Relaxed structures: amorphous Ge oxide

A learned potential made each cell by melting and quenching, and DFT then relaxed it at 0 K.

A cell of the glass, with its volume free (Ge33O66), relaxed in r2SCAN+rVV10:
99
Lattice="11.4398 0 0 0 11.4398 0 0 0 11.4398" pbc="T T T"
O 5.874 6.251 0.061
O 8.554 1.004 0.213
O 1.201 9.365 0.167
O 2.574 0.463 0.393
Ge 10.247 0.889 0.649
Ge 0.194 5.434 0.616
O 3.656 4.64 0.866
Ge 11.046 9.537 0.862
O 8.029 7.71 1.041
O 1.49 6.46 1.2
O 10.826 2.283 1.469
Ge 6.468 7.071 1.469
O 10.522 10.966 1.701
O 5.466 8.393 1.994
Ge 2.982 0.57 2.091
O 8.347 3.558 2.111
O 11.053 8.348 2.139
O 11.062 4.804 2.156
O 5.665 3.162 2.263
Ge 4.026 3.725 2.318
O 4.286 10.834 2.341
O 3.08 2.269 2.484
Ge 10.043 3.447 2.513
Ge 1.155 7.583 2.49
O 2.512 8.652 2.55
O 6.685 5.908 2.741
Ge 4.16 9.148 2.853
O 1.606 0.096 3.098
Ge 7.073 3.128 3.249
O 3.692 4.87 3.619
O 7.211 1.464 3.802
O 9.373 5.918 4.123
O 0.699 6.976 4.076
O 10.09 2.978 4.185
Ge 7.611 5.918 4.225
O 7.189 4.237 4.646
O 4.295 8.788 4.574
Ge 2.005 0.102 4.794
O 3.773 0.234 4.848
Ge 10.563 6.997 4.869
O 7.554 10.259 4.906
O 7.106 7.364 5.068
O 9.738 8.514 5.213
Ge 7.454 0.528 5.269
O 4.364 2.891 5.349
Ge 3.574 4.445 5.318
O 1.652 9.965 5.475
O 1.418 1.542 5.583
Ge 8.044 8.748 5.652
Ge 9.546 2.763 5.812
O 1.9 4.605 5.801
Ge 3.051 8.923 5.812
O 8.949 1.107 5.989
Ge 4.477 1.314 6.039
O 2.447 7.398 6.325
O 6.109 0.813 6.366
O 4.452 5.484 6.417
O 11.12 6.342 6.399
O 10.993 3.037 6.744
Ge 1.39 6.07 6.678
O 8.564 3.764 6.894
Ge 0.838 1.947 7.186
O 3.909 9.617 7.169
O 3.421 1.062 7.45
O 7.715 8.832 7.367
O 0.145 0.429 7.786
O 6.649 6.168 7.788
Ge 5.234 5.154 7.939
O 5.657 3.44 8.01
Ge 3.55 10.934 8.246
O 1.637 5.738 8.382
O 1.497 2.896 8.521
Ge 9.275 3.76 8.527
Ge 7.128 7.661 8.539
O 10.548 4.889 8.818
Ge 10.463 0.611 9.106
Ge 0.769 4.41 9.132
O 9.043 11.017 9.128
O 9.878 2.253 9.206
O 4.959 11.073 9.244
O 6.93 1.327 9.343
O 2.175 10.648 9.284
O 4.294 5.436 9.423
O 5.725 8.266 9.381
Ge 6.549 2.998 9.474
O 7.922 4.089 9.591
O 8.445 7.226 9.573
Ge 7.837 0.174 10.281
Ge 5.397 9.726 10.266
O 11.238 0.441 10.686
O 5.585 3.358 10.88
O 0.94 4.367 10.881
Ge 4.822 4.934 11.032
O 9.927 9.079 11.046
O 6.9 10.295 10.966
Ge 2.467 10.365 10.993
Ge 9.131 7.522 11.129
O 3.954 9.415 11.221
O 10.257 6.217 11.336

A cell of the glass, with its volume free (Ge33O66), relaxed in r2SCAN+rVV10:
99
Lattice="11.6915 0 0 0 11.6915 0 0 0 11.6915" pbc="T T T"
O 9.811 8.676 0.214
O 5.916 2.774 0.421
O 6.476 6.918 0.447
O 2.312 2.552 0.486
O 11.281 1.716 0.652
Ge 4.91 7.673 0.704
Ge 5.628 10.677 0.657
Ge 9.551 1.696 0.939
O 4.404 0.252 1.136
O 8.871 6.279 1.342
O 9.265 3.237 1.716
Ge 9.641 7.831 1.717
O 9.229 0.207 1.793
O 6.773 10.127 1.828
Ge 5.89 3.19 2.126
Ge 2.637 2.936 2.173
Ge 8.58 4.772 2.18
O 4.229 3.643 2.327
O 4.413 7.924 2.329
O 6.841 4.625 2.379
O 11.141 7.356 2.477
Ge 8.275 10.64 2.573
O 1.582 4.188 2.796
O 9.052 9.088 2.819
O 2.378 1.402 2.971
O 6.532 1.793 2.974
O 9.318 4.955 3.752
Ge 4.22 7.23 3.9
O 7.861 11.284 4.15
O 3.43 5.713 4.195
Ge 11.276 7.412 4.216
Ge 1.851 4.987 4.348
Ge 7.474 1.275 4.377
O 5.864 6.931 4.434
O 8.957 2.147 4.536
O 11.443 3.097 4.55
Ge 3.024 1.071 4.556
O 0.259 8.97 4.633
O 3.867 11.237 4.649
O 4.154 2.396 4.745
O 0.549 6.063 4.747
O 3.172 8.404 4.654
Ge 9.804 3.63 4.799
O 9.778 7.294 5.119
O 6.049 4.257 5.616
Ge 3.41 9.842 5.601
O 1.698 1.163 5.694
O 1.978 3.949 5.776
O 6.589 1.49 5.859
Ge 0.793 2.646 5.899
Ge 6.068 5.981 5.896
Ge 5.331 2.71 5.977
O 9.596 4.469 6.324
Ge 0.481 9.365 6.324
Ge 9.247 6.194 6.377
O 1.973 10.239 6.489
O 7.554 6.446 6.64
O 4.663 9.487 6.747
O 10.908 10.452 6.8
O 4.833 6.572 6.982
O 11.34 2.264 7.138
O 0.759 7.885 7.215
O 4.634 2.398 7.532
O 8.254 10.663 7.697
Ge 4.861 8.127 7.82
O 9.903 6.81 7.869
O 0.454 5.081 8.235
Ge 9.923 10.609 8.218
Ge 11.589 6.8 8.264
O 5.75 11.533 8.476
O 6.317 8.672 8.61
Ge 5.523 1.556 8.781
Ge 10.953 1.996 8.801
Ge 6.949 10.305 8.826
O 7.009 2.476 8.989
O 3.651 7.739 9.033
O 10.307 0.393 9.071
O 10.219 9.189 9.232
O 9.771 3.216 9.272
O 2.813 4.983 9.741
O 5.646 5.774 9.679
O 0.744 2.114 9.75
Ge 1.077 5.251 9.903
Ge 3.965 6.268 9.96
O 0.447 6.933 9.963
O 8.333 7.065 10.023
O 4.324 1.76 10.061
Ge 8.235 3.011 10.111
Ge 8.984 8.647 10.375
O 7.789 9.95 10.365
Ge 7.064 6.078 10.698
O 7.85 4.517 10.948
O 6.275 0.113 11.15
O 8.544 1.691 11.216
O 0.386 4.385 11.259
Ge 0.731 2.662 11.42
Ge 5.051 1.356 11.583
O 3.699 6.677 11.644
O 4.888 9.267 11.654

A cell of the glass, with its volume free (Ge33O66), relaxed in r2SCAN+rVV10:
99
Lattice="11.8207 0 0 0 11.8207 0 0 0 11.8207" pbc="T T T"
O 4.235 4.646 0.03
O 1.28 5.083 0.159
Ge 1.84 10.293 0.222
O 1.852 1.931 0.313
Ge 10.376 2.779 0.275
O 6.302 3.257 0.672
Ge 11.519 5.63 0.724
O 10.384 4.356 1.047
Ge 7.55 2.135 1.172
Ge 3.451 7.733 1.178
O 2.861 9.352 1.292
O 6.724 9.975 1.257
O 0.809 11.203 1.276
O 6.807 0.598 1.442
O 11.055 1.647 1.418
Ge 6.598 8.284 1.377
Ge 0.876 1.102 1.526
Ge 5.035 4.095 1.528
O 7.787 7.139 2.003
O 4.977 7.844 2.1
O 3.887 2.989 2.228
O 0.089 6.48 2.213
O 2.97 6.453 2.362
O 5.604 5.427 2.495
O 8.305 2.712 2.647
Ge 7.091 11.123 2.655
O 8.716 10.351 2.792
O 1.636 1.39 3.067
O 1.377 4.128 3.078
Ge 1.436 5.859 3.126
Ge 2.549 2.844 3.343
Ge 4.751 6.588 3.617
O 5.78 10.211 3.637
Ge 8.029 6.804 3.721
O 7.288 0.435 4.108
Ge 7.509 2.139 4.115
O 5.985 3.047 4.127
O 9.404 7.774 4.125
Ge 9.276 9.553 4.221
O 6.401 7.446 4.322
O 3.845 7.94 4.446
O 8.094 5.236 4.46
O 10.864 10.155 4.537
O 4.197 5.292 4.719
O 1.411 6.461 4.732
O 3.222 2.739 4.947
Ge 6.301 9.259 4.958
Ge 4.707 3.656 5.152
O 8.52 2.647 5.447
Ge 2.427 7.71 5.441
O 7.952 9.68 5.409
O 1.4 9.124 5.589
Ge 8.686 4.328 5.873
Ge 11.648 9.741 6.062
O 10.349 4.713 6.158
O 5.495 8.987 6.477
O 5.156 3.431 6.826
O 5.706 6.1 6.944
O 10.399 8.796 6.883
O 0.047 11.282 6.887
O 2.904 7.276 7.1
O 0.256 6.548 7.154
O 7.855 4.493 7.41
Ge 6.218 7.693 7.431
O 7.996 7.809 7.382
Ge 11.22 5.116 7.61
Ge 6.135 4.577 7.715
O 9.12 10.957 7.824
Ge 8.999 9.178 8.005
O 0.474 3.815 8.072
Ge 1.487 7.317 8.122
Ge 10.687 11.673 8.124
O 10.611 1.571 8.347
O 1.086 9.011 8.407
O 10.22 5.391 9.024
Ge 0.075 2.479 9.122
O 5.667 7.782 9.073
O 1.517 1.504 9.311
O 5.87 4.221 9.414
O 10.345 8.345 9.42
O 7.954 9.395 9.526
O 3.045 4.66 9.615
O 1.241 6.615 9.69
Ge 0.005 9.346 9.745
O 11.28 10.993 9.669
Ge 9.864 6.724 10.062
Ge 7.044 8.034 10.134
Ge 4.425 3.789 10.302
O 8.153 6.657 10.268
O 4.111 2.058 10.387
Ge 2.571 1.252 10.688
O 11.31 3.064 10.654
Ge 2.348 5.779 10.78
O 2.756 11.329 10.942
O 0.819 9.097 11.259
O 3.274 7.165 11.381
O 10.733 6.822 11.56
O 6.138 7.843 11.594
O 8.765 2.228 11.728

A cell of the glass, with its volume free (Ge33O66), relaxed in r2SCAN+rVV10:
99
Lattice="11.8032 0 0 0 11.8032 0 0 0 11.8032" pbc="T T T"
O 10.241 2.672 0.337
Ge 9.596 4.296 0.283
O 6.065 4.65 0.373
O 3.995 2.809 0.456
O 10.854 5.482 0.535
O 8.852 8.606 0.465
Ge 4.642 1.19 0.566
Ge 2.449 6.587 0.553
O 3.531 7.947 0.676
O 3.237 0.232 0.884
Ge 9.504 1.195 0.927
O 10.827 0.067 1.008
Ge 7.384 9.316 1.137
O 6.21 8.114 1.588
O 5.875 0.633 1.701
O 8.545 4.429 1.663
Ge 6.831 4.385 1.909
O 1.378 10.318 1.872
O 1.949 5.877 2.089
Ge 4.539 8.291 2.062
Ge 2.922 11.034 2.28
Ge 11.62 10.994 2.296
O 8.669 1.275 2.473
O 10.743 9.532 2.611
O 4.245 9.936 2.565
O 7.94 10.111 2.615
Ge 6.966 1.324 2.885
O 6.426 2.998 2.92
O 6.309 5.667 2.94
O 4.071 7.236 3.366
Ge 2.929 5.923 3.532
O 8.981 7.584 3.534
Ge 9.256 9.32 3.493
O 11.746 0.29 3.664
O 2.793 0.157 3.767
O 3.692 4.353 3.783
O 6.761 0.475 4.386
Ge 6.643 5.558 4.645
O 11.103 5.817 4.631
Ge 1.343 0.54 4.683
Ge 9.485 6.483 4.824
O 8.334 5.193 4.902
O 2.094 6.325 4.999
O 6.104 7.147 5.103
O 9.503 9.978 5.116
O 1.416 2.216 5.179
Ge 4.292 3.658 5.293
O 4.565 1.926 5.353
O 0.151 8.433 5.448
O 5.85 4.354 5.623
Ge 0.51 6.711 5.565
Ge 5.912 0.914 5.856
O 1.154 11.334 6.114
Ge 10.417 8.923 6.202
O 9.518 7.41 6.328
O 3.129 3.976 6.571
Ge 5.394 7.509 6.634
O 4.203 8.783 6.57
O 5.254 11.347 6.686
Ge 1.87 2.789 6.789
O 7.152 1.638 6.867
O 0.474 6.277 7.262
O 6.81 8.103 7.474
O 0.461 3.4 7.581
O 4.74 6.161 7.574
Ge 4.46 10.144 7.666
Ge 1.716 11.708 7.746
O 9.634 0.303 7.832
O 2.488 1.476 7.765
O 10.718 9.494 7.793
O 9.877 4.726 7.861
Ge 11.595 4.916 8.107
Ge 8.114 1.088 8.218
O 7.219 4.984 8.227
O 2.903 10.578 8.296
Ge 10.625 10.966 8.726
Ge 5.716 5.557 8.91
O 0.399 11.691 8.881
Ge 8.607 4.233 8.951
O 7.252 11.682 9.142
O 8.477 2.507 9.16
Ge 6.538 8.436 9.168
O 5.282 9.673 9.159
O 8.098 9.004 9.584
O 4.967 4.191 9.711
O 0.148 5.103 9.803
O 6.024 6.949 9.982
O 10.442 7.493 10.176
O 10.222 10.41 10.349
O 8.826 4.811 10.594
Ge 9.456 8.847 10.638
O 5.449 0.924 10.843
Ge 6.928 11.786 10.852
Ge 11.495 6.34 10.953
Ge 4.543 4.233 11.414
O 3.215 5.345 11.409
O 8.313 0.788 11.529
O 1.086 7.224 11.498
O 6.615 10.274 11.689

A cell of the glass, with its volume free (Ge33O66), relaxed in r2SCAN+rVV10:
99
Lattice="11.5451 0 0 0 11.5451 0 0 0 11.5451" pbc="T T T"
O 0.939 1.928 0.048
Ge 5.307 5.627 0.252
O 4.843 7.294 0.606
Ge 6.127 0.195 0.751
Ge 6.01 8.58 0.997
O 0.449 4.455 1.143
Ge 10.321 4.999 1.055
O 2.998 9.213 1.215
O 5.384 10.201 1.191
O 7.739 0.579 1.291
O 5.168 1.544 1.277
Ge 1.318 2.988 1.378
O 10.525 6.715 1.37
O 3.046 3.193 1.498
Ge 10.799 10.66 1.598
O 5.506 4.675 1.678
O 0.061 8.948 1.929
O 1.118 11.09 1.934
O 10.293 0.837 2.131
O 9.331 4.355 2.37
Ge 1.754 9.294 2.406
O 9.323 10.047 2.369
Ge 4.131 2.2 2.486
O 6.805 8.062 2.463
Ge 8.384 11.482 2.802
O 0.903 2.169 2.882
Ge 11.349 7.23 2.853
O 1.632 7.592 3.142
O 3.32 0.884 3.34
Ge 4.921 4.894 3.323
Ge 1.619 0.549 3.374
O 3.29 5.573 3.356
O 6.824 10.961 3.485
Ge 10.58 1.446 3.809
O 4.852 3.186 3.759
O 11.416 5.673 3.801
O 4.266 8.157 3.845
Ge 5.971 7.667 3.949
Ge 10.035 4.6 3.971
O 2.078 10.181 4.004
O 6.117 5.918 4.128
O 10.332 8.063 4.08
O 8.99 0.759 4.283
Ge 3.069 6.982 4.436
O 10.53 3.023 4.515
O 0.316 0.451 4.578
Ge 6.482 10.412 5.083
O 6.691 8.663 5.2
O 8.971 5.101 5.304
O 4.848 11.007 5.387
O 2.089 7.902 5.687
Ge 1.837 9.615 5.683
O 3.994 6.176 5.795
Ge 10.494 8.052 5.777
O 0.088 9.566 6.15
O 8.253 2.61 6.296
O 7.352 11.158 6.406
O 9.258 9.03 6.573
Ge 9.16 4.041 6.725
O 10.994 6.756 6.754
O 2.522 10.722 6.837
Ge 8.26 0.994 6.936
O 10.903 3.896 6.975
Ge 4.291 10.893 7.033
O 9.942 0.421 7.071
O 1.825 5.096 7.17
Ge 10.293 10.29 7.25
Ge 3.417 5.785 7.372
Ge 0.179 5.344 7.514
O 4.894 9.339 7.512
O 4.369 4.458 7.999
O 4.709 0.65 8.116
O 8.619 4.66 8.29
O 3.33 7.139 8.502
O 7.642 1.166 8.565
Ge 4.626 8.26 8.848
O 10.725 9.793 8.836
O 6.14 7.407 8.92
Ge 6.031 1.118 9.222
O 11.309 5.566 9.199
O 0.911 0.426 9.344
O 2.774 2.65 9.54
Ge 4.209 3.672 9.552
Ge 9.593 5.425 9.56
O 8.941 7.05 9.667
O 5.644 2.721 9.799
Ge 0.165 10.538 10.062
Ge 7.304 7.233 10.216
O 4.297 9.238 10.253
Ge 2.025 1.323 10.373
O 1.458 9.417 10.439
O 6.138 0.034 10.558
O 4.077 4.925 10.766
O 6.88 5.718 11.014
O 3.145 0.142 11.088
O 9.55 4.585 11.098
Ge 2.981 9.928 11.154
O 7.239 8.613 11.285
O 10.653 10.786 11.41

A cell of the glass, with its volume free (Ge33O66), relaxed in r2SCAN+rVV10:
99
Lattice="12.0347 0 0 0 12.0347 0 0 0 12.0347" pbc="T T T"
O 3.879 0.513 0.149
O 2.379 3.661 0.247
Ge 5.99 9.389 0.245
O 2.988 8.185 0.449
O 7.943 0.223 0.647
O 0.178 8.786 0.642
Ge 8.954 1.665 0.828
O 1.099 6.087 0.815
O 0.236 11.634 0.893
O 5.761 7.788 0.966
Ge 1.154 10.166 0.957
O 0.052 2.462 1.073
Ge 2.28 4.983 1.429
O 3.921 5.617 1.389
O 5.52 2.264 1.498
Ge 4.147 7.349 1.477
O 6.072 10.523 1.569
Ge 4.172 1.187 1.699
O 8.147 2.94 1.742
Ge 11.767 0.948 1.867
O 10.048 0.956 2.014
Ge 7.445 11.447 2.153
O 2.161 10.219 2.382
O 2.914 2.04 2.672
Ge 6.796 2.353 2.711
O 4.375 0.022 3.028
O 1.617 4.765 3.038
O 8.466 10.292 2.993
O 3.708 7.832 3.101
O 7.149 0.718 3.296
O 0.459 0.843 3.429
Ge 2.406 8.899 3.542
O 0.868 8.046 3.648
O 6.432 3.434 4.026
Ge 3.4 1.062 4.121
O 11.237 3.29 4.119
O 10.097 8.376 4.153
O 9.257 5.433 4.305
O 7.5 7.83 4.337
Ge 8.587 9.243 4.38
O 3.907 4.629 4.645
Ge 0.243 2.001 4.714
Ge 2.171 4.479 4.667
Ge 11.695 8.621 4.783
O 11.909 10.365 4.914
O 2.347 0.082 5.083
O 1.768 2.794 5.107
Ge 10.089 4.135 5.133
O 4.487 1.825 5.228
Ge 5.094 3.461 5.189
Ge 8.116 6.436 5.217
O 2.875 9.35 5.155
O 9.103 2.865 5.801
O 6.923 5.294 5.809
O 1.527 5.561 5.895
O 8.397 10.07 5.915
O 11.692 1.051 6.063
Ge 2.796 10.781 6.136
O 11.817 7.745 6.289
Ge 11.994 11.368 6.365
O 10.896 4.844 6.51
O 8.779 7.07 6.723
Ge 0.077 6.084 6.756
O 5.296 3.678 6.927
O 4.291 10.934 6.986
O 8.384 0.573 7.061
O 1.417 10.89 7.216
Ge 9.017 10.998 7.274
Ge 8.956 2.174 7.412
Ge 6.778 4.465 7.389
O 10.74 10.893 7.44
O 7.725 3.187 8.119
Ge 7.963 7.105 8.29
O 0.019 6.153 8.507
O 10.271 2.152 8.588
O 6.905 5.728 8.577
O 6.816 8.388 8.576
Ge 4.35 10.721 8.729
O 8.7 10.429 8.891
O 3.437 9.259 9.074
O 6.02 11.013 9.109
O 9.352 7.348 9.31
O 3.444 0.038 9.414
Ge 7.213 9.811 9.522
Ge 10.66 6.211 9.598
O 9.731 4.711 9.71
Ge 10.357 3.122 10.059
O 1.684 7.866 10.383
O 12.022 3.518 10.49
Ge 3.066 8.937 10.799
O 1.449 1.277 10.869
Ge 2.724 0.125 10.965
O 11.219 6.713 11.147
O 7.397 9.45 11.231
O 4.658 9.741 11.207
O 9.551 2.199 11.32
O 2.096 10.494 11.423
Ge 1.005 2.76 11.683
Ge 0.686 7.356 11.74
